Relaxed point defects in BaThP2 (R-3m)

Each is one defect in a periodic cell, named by the atoms that it adds and removes. Nearby atoms may have rearranged, and its site needn't be the most stable one. Unless it was free, the lattice is the bulk crystal's, which may come from another functional.

One P vacancy (Ba12P23Th12, charge +3), loosely relaxed in r2SCAN:
47
Lattice="-8.6684 2.5024 -7.3903 -2.1671 -8.7582 -7.3903 -10.8355 1.2512 7.3903" pbc="T T T"
Ba -10.838 -6.256 -14.753
Th -10.832 -3.552 -11.221
P -6.552 -6.276 -9.559
P -8.711 -2.53 -9.561
P -12.952 -2.526 -9.545
Ba -17.333 -4.987 -7.423
Ba -10.82 -1.256 -7.406
Ba -13.077 -4.955 -7.296
Ba -8.597 -4.962 -7.28
P -8.667 -7.506 -5.265
P -15.167 -3.759 -5.251
P -10.838 -3.752 -5.265
P -13.035 -0.016 -5.274
P -4.287 -7.531 -5.166
P -19.555 -3.78 -5.173
P -6.495 -3.749 -5.241
P -8.668 0.056 -5.163
Th -11.013 1.151 -3.831
Th -6.321 1.154 -3.836
Th -15.13 -6.263 -3.672
Th -6.487 -6.262 -3.685
Th -10.811 -6.242 -3.698
Th -17.352 -2.509 -3.697
Th -13.029 -2.535 -3.672
Th -8.669 -2.485 -3.687
Th -4.341 -2.502 -3.67
Th -15.213 1.249 -3.672
P -8.657 -4.999 -2.151
P -15.186 -1.259 -2.155
P -10.829 -1.2 -2.169
P -6.502 -1.193 -2.156
P -2.159 -1.248 -2.162
P -12.953 2.482 -2.167
P -12.995 -5.006 -2.146
P -17.335 2.508 -2.144
Ba -15.181 -3.762 -0.028
Ba -10.819 -3.756 -0.033
Ba -6.505 -3.753 -0.015
Ba -17.352 -0.004 -0.026
Ba -13 0.001 -0.039
Ba -4.329 0.016 -0.019
Ba -8.667 -0.084 0.097
P -13.006 -2.472 2.113
P -8.673 -2.495 2.137
P -15.142 1.235 2.109
P -10.83 1.26 2.115
Th -10.821 -1.208 3.715

One Ba vacancy (Ba11P24Th12, charge -2), loosely relaxed in r2SCAN:
47
Lattice="-8.6684 2.5024 -7.3903 -2.1671 -8.7582 -7.3903 -10.8355 1.2512 7.3903" pbc="T T T"
Th -10.837 -3.776 -11.096
P -10.832 -6.257 -9.515
P -6.475 -6.267 -9.528
P -12.985 -2.474 -9.506
P -8.657 -2.471 -9.532
Ba -17.466 -5.003 -7.391
Ba -13.005 -4.982 -7.401
Ba -8.658 -4.998 -7.382
Ba -15.172 -1.253 -7.385
Ba -10.76 -1.145 -7.403
P -8.641 -7.504 -5.277
P -15.186 -3.765 -5.282
P -10.819 -3.735 -5.274
P -6.495 -3.749 -5.279
P -12.977 0.017 -5.274
P -8.668 -0.041 -5.153
P -4.37 -7.489 -5.149
P -19.465 -3.731 -5.134
Th -15.144 -6.273 -3.683
Th -10.847 -6.267 -3.693
Th -6.487 -6.254 -3.692
Th -17.323 -2.502 -3.697
Th -13.007 -2.497 -3.709
Th -8.661 -2.491 -3.693
Th -4.32 -2.503 -3.714
Th -15.168 1.243 -3.706
Th -10.807 1.262 -3.709
Th -6.52 1.259 -3.711
P -12.99 -4.956 -2.26
P -2.198 -1.269 -2.253
P -17.291 2.48 -2.258
P -8.676 -5.012 -2.137
P -15.167 -1.254 -2.114
P -10.848 -1.264 -2.122
P -6.463 -1.255 -2.122
P -13.014 2.494 -2.124
Ba -15.109 -3.859 -0.006
Ba -10.89 -3.867 -0.001
Ba -13.012 -0.005 -0.011
Ba -8.646 -0.02 -0.008
Ba -4.197 0.007 -0.013
Ba -17.389 0.103 -0.002
P -12.993 -2.538 2.117
P -8.688 -2.515 2.113
P -15.19 1.27 2.124
P -10.824 1.26 2.108
Th -10.84 -1.22 3.701

One Ba vacancy (Ba11P24Th12, charge -1, atomic moments summing to 0.5 μB), loosely relaxed in r2SCAN:
47
Lattice="-8.6684 2.5024 -7.3903 -2.1671 -8.7582 -7.3903 -10.8355 1.2512 7.3903" pbc="T T T"
Th -10.83 -3.769 -11.082
P -10.835 -6.259 -9.516
P -6.473 -6.267 -9.531
P -12.978 -2.481 -9.508
P -8.658 -2.468 -9.525
Ba -17.466 -5.008 -7.386
Ba -13.011 -4.983 -7.396
Ba -8.656 -4.997 -7.393
Ba -10.764 -1.13 -7.407
P -8.635 -7.494 -5.27
P -6.496 -3.753 -5.277
P -15.189 -3.747 -5.279
P -10.81 -3.73 -5.282
P -12.986 0.011 -5.257
P -4.364 -7.487 -5.143
P -19.466 -3.737 -5.131
P -8.667 -0.036 -5.146
Th -15.145 -6.255 -3.707
Th -10.848 -6.258 -3.709
Th -6.487 -6.246 -3.679
Th -17.328 -2.497 -3.691
Th -12.996 -2.512 -3.71
Th -8.661 -2.495 -3.688
Th -4.333 -2.51 -3.707
Th -15.176 1.248 -3.72
Th -10.81 1.256 -3.696
Th -6.515 1.256 -3.696
P -12.99 -4.972 -2.254
P -2.193 -1.263 -2.275
P -17.299 2.487 -2.258
P -8.677 -5.016 -2.139
P -10.847 -1.269 -2.121
P -6.47 -1.251 -2.125
P -15.163 -1.249 -2.129
P -13.021 2.493 -2.133
Ba -15.106 -3.85 -0.01
Ba -10.899 -3.868 0.006
Ba -6.494 -3.751 -0.008
Ba -13.007 -0.006 -0.008
Ba -8.646 -0.02 -0.003
Ba -4.193 -0.002 -0.013
Ba -17.385 0.1 -0.003
P -13.003 -2.535 2.125
P -8.679 -2.526 2.107
P -15.188 1.261 2.134
P -10.826 1.256 2.115
Th -10.829 -1.235 3.681

One Th vacancy (Ba12P24Th11, charge -4), loosely relaxed in r2SCAN:
47
Lattice="-8.6684 2.5024 -7.3903 -2.1671 -8.7582 -7.3903 -10.8355 1.2512 7.3903" pbc="T T T"
Th -10.839 -3.756 -11.087
P -6.538 -6.244 -9.559
P -8.669 -2.546 -9.556
P -10.838 -6.265 -9.512
P -12.956 -2.501 -9.538
Ba -17.381 -4.987 -7.491
Ba -4.392 -4.999 -7.395
Ba -6.522 -1.312 -7.393
Ba -15.106 -1.217 -7.368
Ba -10.813 -1.198 -7.394
Ba -12.955 -5.03 -7.297
Ba -8.734 -5.048 -7.28
P -8.453 -7.616 -5.345
P -19.497 -3.752 -5.276
P -15.176 -3.759 -5.288
P -10.822 -3.522 -5.346
P -4.296 -7.527 -5.235
P -6.514 -3.767 -5.227
P -12.981 0.004 -5.205
P -8.669 0.034 -5.233
Th -15.098 -6.257 -3.724
Th -6.568 -6.266 -3.675
Th -12.966 -2.567 -3.695
Th -8.706 -2.565 -3.675
Th -17.347 -2.513 -3.704
Th -4.333 -2.505 -3.698
Th -6.498 1.242 -3.702
Th -15.202 1.307 -3.702
Th -10.822 1.257 -3.695
P -15.187 -1.262 -2.193
P -2.149 -1.245 -2.169
P -13.214 -4.907 -2.053
P -10.821 -1.246 -2.111
P -6.475 -1.219 -2.148
P -17.346 2.262 -2.052
P -12.993 2.5 -2.11
P -8.451 -4.887 -2.029
Ba -12.931 -7.477 -0.116
Ba -10.837 -3.808 -0.106
Ba -13.063 -0.044 -0.03
Ba -4.275 -0.014 -0.005
Ba -8.662 0.047 0.098
P -11.048 1.125 2.019
P -13.027 -2.543 2.141
P -8.679 -2.512 2.101
P -15.213 1.244 2.138
Th -10.795 -1.196 3.668

One Th vacancy (Ba12P24Th11, charge -3, atomic moments summing to 0.5 μB), loosely relaxed in r2SCAN:
47
Lattice="-8.6684 2.5024 -7.3903 -2.1671 -8.7582 -7.3903 -10.8355 1.2512 7.3903" pbc="T T T"
Th -10.833 -3.757 -11.09
P -6.524 -6.254 -9.557
P -8.67 -2.53 -9.553
P -10.839 -6.259 -9.513
P -12.95 -2.506 -9.537
Ba -17.368 -4.985 -7.481
Ba -4.384 -5.007 -7.383
Ba -6.521 -1.303 -7.385
Ba -15.099 -1.213 -7.377
Ba -10.813 -1.206 -7.407
Ba -12.97 -5.038 -7.304
Ba -8.723 -5.041 -7.305
P -8.479 -7.618 -5.333
P -19.499 -3.754 -5.275
P -15.18 -3.748 -5.284
P -10.834 -3.543 -5.333
P -4.312 -7.518 -5.23
P -6.512 -3.764 -5.235
P -12.978 0.008 -5.215
P -8.664 0.014 -5.235
Th -15.116 -6.258 -3.754
Th -17.351 -2.515 -3.706
Th -12.983 -2.543 -3.7
Th -4.332 -2.51 -3.697
Th -6.504 1.249 -3.7
Th -15.188 1.281 -3.697
Th -10.816 1.255 -3.693
Th -6.552 -6.253 -3.647
Th -8.689 -2.553 -3.648
P -15.191 -1.269 -2.182
P -6.471 -1.214 -2.151
P -2.149 -1.244 -2.168
P -13.186 -4.905 -2.064
P -10.833 -1.249 -2.119
P -17.336 2.284 -2.065
P -12.99 2.494 -2.12
P -8.452 -4.886 -2.033
Ba -12.945 -7.481 -0.09
Ba -10.825 -3.801 -0.09
Ba -13.068 -0.042 -0.024
Ba -4.28 -0.009 -0.016
Ba -8.675 0.04 0.083
P -11.051 1.121 2.029
P -13.029 -2.545 2.139
P -8.666 -2.515 2.109
P -15.219 1.242 2.144
Th -10.81 -1.214 3.641

One interstitial P atom (Ba12P25Th12, charge +1), loosely relaxed in r2SCAN:
49
Lattice="-8.6684 2.5024 -7.3903 -2.1671 -8.7582 -7.3903 -10.8355 1.2512 7.3903" pbc="T T T"
Th -10.87 -3.813 -11.024
P -6.557 -6.257 -9.573
P -8.695 -2.478 -9.577
P -10.85 -6.256 -9.522
P -13.008 -2.505 -9.451
Ba -17.351 -5.003 -7.384
Ba -12.998 -5.025 -7.363
Ba -8.634 -5.006 -7.414
Ba -10.803 -1.264 -7.356
Ba -15.209 -1.26 -7.347
P -4.339 -2.983 -5.949
P -15.173 -3.756 -5.272
P -19.538 -3.711 -5.252
P -10.764 -3.747 -5.256
P -12.992 -0.003 -5.259
P -8.662 -0.032 -5.252
P -8.625 -7.494 -5.239
P -4.327 -7.534 -5.21
P -6.29 -3.796 -5.249
Th -15.174 -6.252 -3.75
Th -10.792 -6.26 -3.733
Th -17.354 -2.509 -3.719
Th -13.004 -2.524 -3.732
Th -8.673 -2.466 -3.663
Th -15.173 1.222 -3.72
Th -10.827 1.225 -3.698
Th -6.518 1.265 -3.699
Th -6.459 -6.326 -3.635
Th -4.352 -2.383 -3.345
P -15.156 -1.278 -2.269
P -12.929 -5.04 -2.232
P -8.633 -4.987 -2.186
P -10.814 -1.268 -2.159
P -17.344 2.495 -2.174
P -2.094 -1.169 -2.07
P -13.011 2.473 -2.144
P -6.577 -1.191 -2.044
Ba -15.135 -4.109 -0.265
Ba -10.849 -3.767 -0.04
Ba -17.285 -0.001 -0.046
Ba -13.045 0.002 -0.041
Ba -8.7 0.013 0.035
Ba -19.451 3.729 0.025
Ba -4.346 0.005 0.058
P -13.237 -2.585 2.093
P -8.746 -2.48 2.144
P -10.847 1.229 2.138
P -15.201 1.387 2.203
Th -10.824 -1.212 3.724

One interstitial P atom (Ba12P25Th12, charge +3), loosely relaxed in r2SCAN:
49
Lattice="-8.6684 2.5024 -7.3903 -2.1671 -8.7582 -7.3903 -10.8355 1.2512 7.3903" pbc="T T T"
Th -10.844 -3.799 -11.018
P -13.025 -2.452 -9.587
P -6.518 -6.252 -9.508
P -10.881 -6.218 -9.523
P -8.641 -2.622 -9.468
Ba -8.692 -5.053 -7.355
Ba -21.623 -4.986 -7.369
Ba -17.323 -4.956 -7.381
Ba -13.04 -5 -7.427
Ba -10.831 -1.31 -7.383
Ba -6.49 -1.257 -7.339
P -8.717 -7.508 -5.252
P -4.312 -7.445 -5.28
P -10.877 -3.814 -5.252
P -15.166 -3.743 -5.273
P -6.539 -3.738 -5.26
P -12.973 -0.002 -5.298
P -8.711 0.001 -5.267
P -19.561 -3.677 -5.243
Th -6.501 -6.244 -3.725
Th -15.293 -6.106 -3.714
Th -17.313 -2.554 -3.705
Th -13.006 -2.508 -3.712
Th -8.728 -2.484 -3.71
Th -4.539 -2.453 -3.715
Th -15.077 1.248 -3.737
Th -10.837 1.267 -3.745
Th -6.563 1.283 -3.7
Th -10.795 -6.235 -3.625
P -2.045 -1.323 -2.252
P -13.047 -5.018 -2.175
P -8.702 -4.988 -2.167
P -15.191 -1.25 -2.197
P -10.87 -1.218 -2.171
P -12.99 2.545 -2.194
P -6.561 -1.214 -2.144
P -17.207 2.538 -2.103
Ba -13.11 0.075 -0.187
Ba -6.485 -3.766 -0.038
Ba -15.179 -3.713 -0.021
Ba -10.82 -3.717 -0.027
Ba -8.698 -0.035 -0.018
Ba -4.348 0.009 0.007
P -8.578 -2.559 2.096
P -15.332 1.386 2.114
P -12.865 -2.277 2.224
P -11.012 1.009 2.216
P -12.693 -0.213 2.966
Th -10.409 -1.505 3.904

One interstitial P atom (Ba12P25Th12, charge -1), loosely relaxed in r2SCAN:
49
Lattice="-8.6684 2.5024 -7.3903 -2.1671 -8.7582 -7.3903 -10.8355 1.2512 7.3903" pbc="T T T"
Th -10.717 -3.733 -11.392
P -8.542 -2.487 -9.587
P -10.765 -6.371 -9.516
P -6.513 -6.294 -9.529
P -13.041 -2.466 -9.511
P -11.516 -4.239 -8.972
Ba -17.318 -5.046 -7.415
Ba -8.752 -4.984 -7.432
Ba -4.362 -5.027 -7.434
Ba -10.82 -1.417 -7.438
Ba -15.136 -1.293 -7.406
Ba -8.662 2.412 -7.427
Ba -13.312 -5.236 -7.09
P -19.412 -3.818 -5.364
P -4.326 -7.552 -5.332
P -6.485 -3.795 -5.267
P -12.971 -0.052 -5.253
P -8.656 -0.046 -5.26
P -8.651 -7.53 -5.249
P -15.199 -3.758 -5.164
P -10.862 -3.812 -5.142
Th -10.807 -6.298 -3.681
Th -6.473 -6.306 -3.716
Th -4.306 -2.551 -3.731
Th -17.319 -2.518 -3.706
Th -12.988 -2.532 -3.677
Th -8.644 -2.54 -3.703
Th -15.157 1.21 -3.73
Th -10.832 1.227 -3.724
Th -6.475 1.223 -3.738
Th -15.179 -6.311 -3.638
P -8.613 -5.056 -2.161
P -6.495 -1.292 -2.162
P -10.806 -1.249 -2.159
P -13.005 2.449 -2.193
P -12.992 -5.052 -2.124
P -15.144 -1.266 -2.141
P -2.162 -1.321 -2.141
P -17.3 2.46 -2.143
Ba -10.774 -3.764 -0.062
Ba -4.355 -0.065 -0.039
Ba -17.318 -0.037 -0.015
Ba -12.986 -0.039 -0.026
Ba -8.642 -0.021 -0.011
P -12.97 -2.465 2.029
P -8.642 -2.537 2.109
P -15.135 1.216 2.143
P -10.815 1.151 2.23
Th -10.796 -1.305 3.687

One interstitial P atom (Ba12P25Th12, charge +2, atomic moments summing to 0.5 μB), loosely relaxed in r2SCAN:
49
Lattice="-8.6684 2.5024 -7.3903 -2.1671 -8.7582 -7.3903 -10.8355 1.2512 7.3903" pbc="T T T"
Th -10.846 -3.765 -11.043
P -13.025 -2.458 -9.58
P -6.509 -6.256 -9.514
P -10.873 -6.212 -9.54
P -8.634 -2.625 -9.47
Ba -8.697 -5.05 -7.354
Ba -21.63 -4.981 -7.385
Ba -17.337 -4.95 -7.384
Ba -13.028 -5 -7.418
Ba -10.834 -1.294 -7.402
Ba -6.496 -1.255 -7.337
P -4.331 -7.456 -5.273
P -15.165 -3.753 -5.269
P -6.531 -3.738 -5.258
P -12.976 -0.007 -5.297
P -8.709 0.001 -5.267
P -8.704 -7.519 -5.25
P -10.874 -3.789 -5.248
P -19.548 -3.689 -5.244
Th -10.819 -6.254 -3.653
Th -6.512 -6.242 -3.718
Th -15.28 -6.135 -3.719
Th -17.315 -2.55 -3.705
Th -13.004 -2.5 -3.708
Th -8.732 -2.487 -3.714
Th -4.517 -2.446 -3.717
Th -15.078 1.247 -3.732
Th -10.837 1.27 -3.737
Th -6.565 1.283 -3.699
P -13.044 -5.012 -2.18
P -8.712 -4.988 -2.178
P -2.076 -1.307 -2.204
P -15.189 -1.248 -2.185
P -10.866 -1.222 -2.164
P -12.984 2.543 -2.179
P -6.56 -1.222 -2.142
P -17.201 2.527 -2.102
Ba -13.104 0.074 -0.155
Ba -6.495 -3.769 -0.039
Ba -15.174 -3.719 -0.014
Ba -10.839 -3.712 -0.003
Ba -8.712 -0.019 -0.001
Ba -4.35 0.009 -0.006
P -8.566 -2.563 2.091
P -15.335 1.386 2.106
P -12.897 -2.33 2.194
P -10.97 1.063 2.19
P -12.643 -0.242 2.99
Th -10.438 -1.485 3.877

One interstitial P atom (Ba12P25Th12, charge +4, atomic moments summing to 0.5 μB), loosely relaxed in r2SCAN:
49
Lattice="-8.6684 2.5024 -7.3903 -2.1671 -8.7582 -7.3903 -10.8355 1.2512 7.3903" pbc="T T T"
Th -10.844 -3.811 -11.025
P -13.02 -2.492 -9.574
P -10.858 -6.235 -9.536
P -6.528 -6.241 -9.503
P -8.644 -2.608 -9.489
Ba -21.637 -4.98 -7.377
Ba -17.314 -4.963 -7.392
Ba -13.029 -5.008 -7.43
Ba -8.706 -5.045 -7.351
Ba -10.832 -1.312 -7.381
Ba -6.481 -1.278 -7.345
P -8.725 -7.509 -5.254
P -4.307 -7.444 -5.276
P -6.544 -3.754 -5.254
P -15.161 -3.741 -5.273
P -12.972 0.006 -5.304
P -8.676 0.006 -5.269
P -10.882 -3.81 -5.249
P -19.554 -3.713 -5.24
Th -10.834 1.264 -3.757
Th -6.517 -6.264 -3.726
Th -15.257 -6.041 -3.657
Th -17.318 -2.545 -3.71
Th -13 -2.488 -3.716
Th -8.738 -2.49 -3.719
Th -4.589 -2.523 -3.66
Th -15.078 1.253 -3.744
Th -6.553 1.279 -3.694
Th -10.779 -6.229 -3.624
P -2.077 -1.306 -2.281
P -13.02 -4.995 -2.161
P -8.698 -4.989 -2.158
P -15.198 -1.246 -2.21
P -10.854 -1.223 -2.177
P -12.986 2.538 -2.197
P -6.572 -1.214 -2.139
P -17.221 2.532 -2.1
Ba -13.089 0.059 -0.243
Ba -6.49 -3.766 -0.028
Ba -15.18 -3.702 -0.02
Ba -10.819 -3.71 -0.023
Ba -8.705 -0.026 -0.017
Ba -4.357 0.015 0.013
P -8.596 -2.552 2.099
P -12.909 -2.216 2.223
P -11.049 1.022 2.213
P -15.215 1.298 2.156
P -12.738 -0.162 2.949
Th -10.415 -1.491 3.893

One interstitial Th atom (Ba12P24Th13, charge +4), loosely relaxed in r2SCAN:
49
Lattice="-8.6684 2.5024 -7.3903 -2.1671 -8.7582 -7.3903 -10.8355 1.2512 7.3903" pbc="T T T"
Th -10.87 -3.828 -11.064
P -6.537 -6.35 -9.609
P -8.756 -2.517 -9.607
P -10.844 -6.279 -9.524
P -12.999 -2.533 -9.473
Ba -4.353 -5.548 -7.573
Ba -6.97 -1.018 -7.583
Ba -21.633 -5 -7.367
Ba -17.336 -5.008 -7.398
Ba -8.658 -5.019 -7.406
Ba -12.967 -4.967 -7.342
Ba -15.225 -1.302 -7.289
Ba -10.888 -1.276 -7.318
P -6.424 -3.727 -5.318
P -4.344 -7.57 -5.198
P -8.625 -7.52 -5.214
P -19.513 -3.774 -5.213
P -15.18 -3.767 -5.161
P -10.807 -3.738 -5.215
P -13.058 -0.046 -5.165
P -8.708 -0.008 -5.198
Th -15.13 -6.289 -3.723
Th -6.492 -6.286 -3.673
Th -10.772 -6.238 -3.703
Th -17.4 -2.552 -3.683
Th -12.965 -2.541 -3.676
Th -8.674 -2.505 -3.669
Th -10.84 1.226 -3.7
Th -6.565 1.229 -3.674
Th -15.173 1.273 -3.672
Th -4.336 -2.522 -3.281
P -12.972 -5.058 -2.194
P -8.62 -4.997 -2.159
P -10.769 -1.298 -2.166
P -17.352 2.532 -2.192
P -12.995 2.552 -2.168
P -6.51 -1.26 -2.083
P -2.122 -1.248 -2.073
P -15.172 -1.272 -1.868
Ba -12.535 0.248 -0.187
Ba -10.823 -3.779 -0.01
Ba -8.598 -0.015 0.049
Ba -4.365 -0.058 0.069
Th -15.158 -1.259 0.889
P -13.062 -2.487 2.07
P -15.179 1.172 2.063
P -8.67 -2.528 2.224
P -10.779 1.265 2.18
Th -10.821 -1.229 3.671

P in place of one Ba atom (Ba11P25Th12, charge +1), relaxed in r2SCAN:
48
Lattice="-8.6684 2.5024 -7.3903 -2.1671 -8.7582 -7.3903 -10.8355 1.2512 7.3903" pbc="T T T"
Th -10.838 -3.721 -11.118
P -10.839 -6.238 -9.568
P -6.564 -6.235 -9.607
P -13 -2.525 -9.563
P -8.649 -2.531 -9.563
Ba -17.411 -5.042 -7.426
Ba -13.008 -4.995 -7.374
Ba -8.702 -4.995 -7.406
Ba -15.159 -1.267 -7.405
Ba -10.762 -1.162 -7.428
P -19.851 -3.849 -5.561
P -4.016 -7.593 -5.539
P -8.632 -7.493 -5.261
P -6.534 -3.773 -5.271
P -12.965 -0.035 -5.266
P -15.157 -3.784 -5.169
P -10.901 -3.814 -5.157
P -8.665 -0.089 -5.163
Th -6.528 -6.201 -3.697
Th -17.289 -2.45 -3.686
Th -8.685 -2.524 -3.687
Th -4.339 -2.515 -3.729
Th -12.995 -2.41 -3.742
Th -10.769 1.21 -3.721
Th -6.562 1.178 -3.709
Th -15.153 1.286 -3.74
Th -15.211 -6.329 -3.633
Th -10.831 -6.336 -3.626
P -15.177 -1.262 -2.174
P -10.869 -1.255 -2.151
P -2.225 -1.312 -2.24
P -17.266 2.424 -2.244
P -12.932 2.523 -2.233
P -8.625 -5.053 -2.145
P -6.504 -1.263 -2.134
P -12.987 -5.488 -1.556
Ba -4.247 -0.01 -0.069
Ba -15.186 -3.728 -0.019
Ba -10.841 -3.727 0.001
Ba -13.012 0.034 -0.01
Ba -8.671 0.007 0.005
Ba -17.401 0.105 -0.01
P -12.994 -6.724 0.458
P -12.998 -2.497 2.111
P -8.66 -2.537 2.125
P -15.183 1.271 2.144
P -10.844 1.285 2.191
Th -10.839 -1.241 3.712

P in place of one Ba atom (Ba11P25Th12, charge +3), loosely relaxed in r2SCAN:
48
Lattice="-8.6684 2.5024 -7.3903 -2.1671 -8.7582 -7.3903 -10.8355 1.2512 7.3903" pbc="T T T"
Th -10.845 -3.804 -11.095
P -10.837 -6.33 -9.599
P -6.468 -6.299 -9.52
P -13.013 -2.472 -9.514
P -8.681 -2.5 -9.507
P -8.665 1.317 -8.041
Ba -8.668 -5.07 -7.378
Ba -4.267 -5.141 -7.385
Ba -13.002 -5.027 -7.393
Ba -15.187 -1.262 -7.377
Ba -10.862 -1.343 -7.389
Ba -6.462 -1.345 -7.367
Ba -17.412 -5.031 -7.282
P -8.67 0.764 -6.017
P -15.169 -3.75 -5.253
P -10.795 -3.759 -5.223
P -6.545 -3.765 -5.224
P -13.032 0.021 -5.243
P -8.742 -7.555 -5.14
P -4.418 -7.455 -5.141
P -19.439 -3.714 -5.122
Th -15.094 -6.17 -3.709
Th -10.917 -6.226 -3.707
Th -4.464 -2.595 -3.737
Th -12.992 -2.503 -3.681
Th -15.105 1.162 -3.727
Th -10.898 1.338 -3.706
Th -6.399 1.326 -3.699
Th -6.531 -6.314 -3.643
Th -8.691 -2.694 -3.555
Th -17.326 -2.509 -3.647
P -12.995 -4.946 -2.227
P -10.768 -1.209 -2.244
P -6.526 -1.24 -2.227
P -8.724 -5.036 -2.085
P -15.15 -1.229 -2.112
P -13.046 2.469 -2.126
P -1.784 -1.121 -1.806
P -17.694 2.599 -1.805
Ba -10.933 -3.89 0.044
Ba -12.976 -0.037 0.019
Ba -8.661 -0.031 -0.019
Ba -4.278 0.012 0.056
P -13.048 -2.486 2.193
P -8.662 -2.492 2.19
P -15.104 1.209 2.242
P -10.837 1.209 2.175
Th -10.846 -1.36 3.617

P in place of one Ba atom (Ba11P25Th12, charge -1), loosely relaxed in r2SCAN:
48
Lattice="-8.6684 2.5024 -7.3903 -2.1671 -8.7582 -7.3903 -10.8355 1.2512 7.3903" pbc="T T T"
Th -10.836 -3.676 -11.032
P -6.509 -6.27 -9.582
P -10.84 -6.273 -9.512
P -13.008 -2.493 -9.497
P -8.632 -2.477 -9.535
Ba -17.49 -5.062 -7.435
Ba -13.022 -5.009 -7.407
Ba -8.644 -5.02 -7.406
Ba -15.188 -1.279 -7.403
Ba -6.557 -1.173 -7.398
Ba -10.761 -1.149 -7.396
P -2.209 -7.465 -6.321
P -8.585 -7.519 -5.311
P -19.754 -3.916 -5.276
P -15.269 -3.763 -5.306
P -10.807 -3.762 -5.309
P -6.476 -3.807 -5.302
P -12.966 -0.006 -5.284
P -4.16 -7.595 -5.205
P -8.656 -0.095 -5.134
Th -13.014 -2.542 -3.767
Th -15.168 1.236 -3.752
Th -15.167 -6.286 -3.722
Th -10.854 -6.302 -3.741
Th -6.475 -6.259 -3.704
Th -8.657 -2.566 -3.711
Th -17.339 -2.502 -3.693
Th -4.325 -2.508 -3.716
Th -10.788 1.135 -3.651
Th -6.541 1.143 -3.64
P -12.983 -4.986 -2.37
P -2.197 -1.268 -2.256
P -17.276 2.465 -2.285
P -8.636 -5.076 -2.177
P -15.209 -1.287 -2.183
P -12.987 2.482 -2.186
P -10.866 -1.331 -2.132
P -6.482 -1.298 -2.117
Ba -15.036 -3.868 -0.026
Ba -10.979 -3.886 -0.018
Ba -8.665 -0.059 0.011
Ba -13.039 -0.021 -0.031
Ba -4.17 -0.033 -0.037
P -8.701 -2.581 2.096
P -13.003 -2.442 2.144
P -15.202 1.249 2.112
P -10.84 1.232 2.077
Th -10.834 -1.214 3.693

P in place of one Ba atom (Ba11P25Th12, charge -3), loosely relaxed in r2SCAN:
48
Lattice="-8.6684 2.5024 -7.3903 -2.1671 -8.7582 -7.3903 -10.8355 1.2512 7.3903" pbc="T T T"
Th -10.836 -3.782 -11.158
P -6.512 -6.281 -9.576
P -10.833 -6.262 -9.505
P -12.972 -2.481 -9.523
P -8.674 -2.477 -9.548
Ba -17.462 -5.018 -7.422
Ba -12.994 -4.975 -7.417
Ba -8.657 -5.01 -7.397
Ba -10.764 -1.101 -7.406
P -9.058 1.637 -5.95
P -8.628 -7.513 -5.315
P -15.191 -3.76 -5.309
P -10.821 -3.767 -5.293
P -6.494 -3.765 -5.303
P -13.004 -0.014 -5.28
P -4.388 -7.345 -5.207
P -19.393 -3.647 -5.188
P -8.624 -0.327 -5.168
Th -6.6 1.291 -3.823
Th -15.167 -6.262 -3.722
Th -10.857 -6.286 -3.722
Th -6.491 -6.282 -3.69
Th -17.322 -2.492 -3.69
Th -12.996 -2.527 -3.723
Th -4.353 -2.499 -3.734
Th -10.795 1.235 -3.747
Th -15.176 1.253 -3.732
Th -8.669 -2.567 -3.641
P -13.005 -4.991 -2.28
P -2.195 -1.269 -2.342
P -17.3 2.48 -2.286
P -8.683 -5.038 -2.141
P -10.856 -1.295 -2.112
P -15.135 -1.239 -2.147
P -6.469 -1.237 -2.129
P -13.001 2.494 -2.149
Ba -10.912 -3.858 -0.021
Ba -15.141 -3.832 -0.022
Ba -6.489 -3.75 -0.029
Ba -13.007 -0.003 -0.029
Ba -8.638 -0.015 -0.041
Ba -4.101 -0.022 -0.021
Ba -17.385 0.07 -0.042
P -13.013 -2.525 2.095
P -8.67 -2.511 2.086
P -10.838 1.247 2.086
P -15.23 1.273 2.079
Th -10.832 -1.239 3.669

P in place of one Ba atom (Ba11P25Th12, charge +2, atomic moments summing to 0.5 μB), loosely relaxed in r2SCAN:
48
Lattice="-8.6684 2.5024 -7.3903 -2.1671 -8.7582 -7.3903 -10.8355 1.2512 7.3903" pbc="T T T"
Th -10.835 -3.691 -11.068
P -10.841 -6.239 -9.57
P -6.569 -6.237 -9.615
P -13.005 -2.539 -9.57
P -8.639 -2.539 -9.58
Ba -17.409 -5.046 -7.433
Ba -13.011 -4.999 -7.373
Ba -8.702 -4.994 -7.407
Ba -10.753 -1.149 -7.433
P -2.165 -7.817 -6.831
P -3.991 -7.607 -5.569
P -19.866 -3.869 -5.567
P -8.632 -7.496 -5.261
P -6.529 -3.784 -5.28
P -12.963 -0.01 -5.293
P -15.15 -3.791 -5.17
P -8.666 -0.087 -5.167
P -10.909 -3.822 -5.147
Th -12.995 -2.36 -3.798
Th -10.806 -6.361 -3.652
Th -15.249 -6.345 -3.658
Th -6.554 -6.188 -3.681
Th -8.684 -2.527 -3.701
Th -4.343 -2.522 -3.73
Th -17.244 -2.448 -3.67
Th -10.762 1.203 -3.709
Th -6.568 1.166 -3.697
Th -15.154 1.286 -3.74
P -2.23 -1.317 -2.254
P -15.153 -1.264 -2.17
P -10.876 -1.265 -2.163
P -17.264 2.419 -2.243
P -12.931 2.527 -2.248
P -8.638 -5.054 -2.145
P -6.507 -1.267 -2.139
P -12.991 -5.636 -1.443
Ba -4.252 -0.006 -0.093
Ba -6.492 -3.766 -0.02
Ba -15.198 -3.704 -0.022
Ba -10.828 -3.704 0.003
Ba -13.009 0.04 -0.015
Ba -8.676 0.002 0.006
Ba -17.402 0.105 -0.014
P -8.661 -2.552 2.126
P -12.996 -2.509 2.111
P -15.194 1.263 2.137
P -10.847 1.297 2.199
Th -10.834 -1.23 3.706
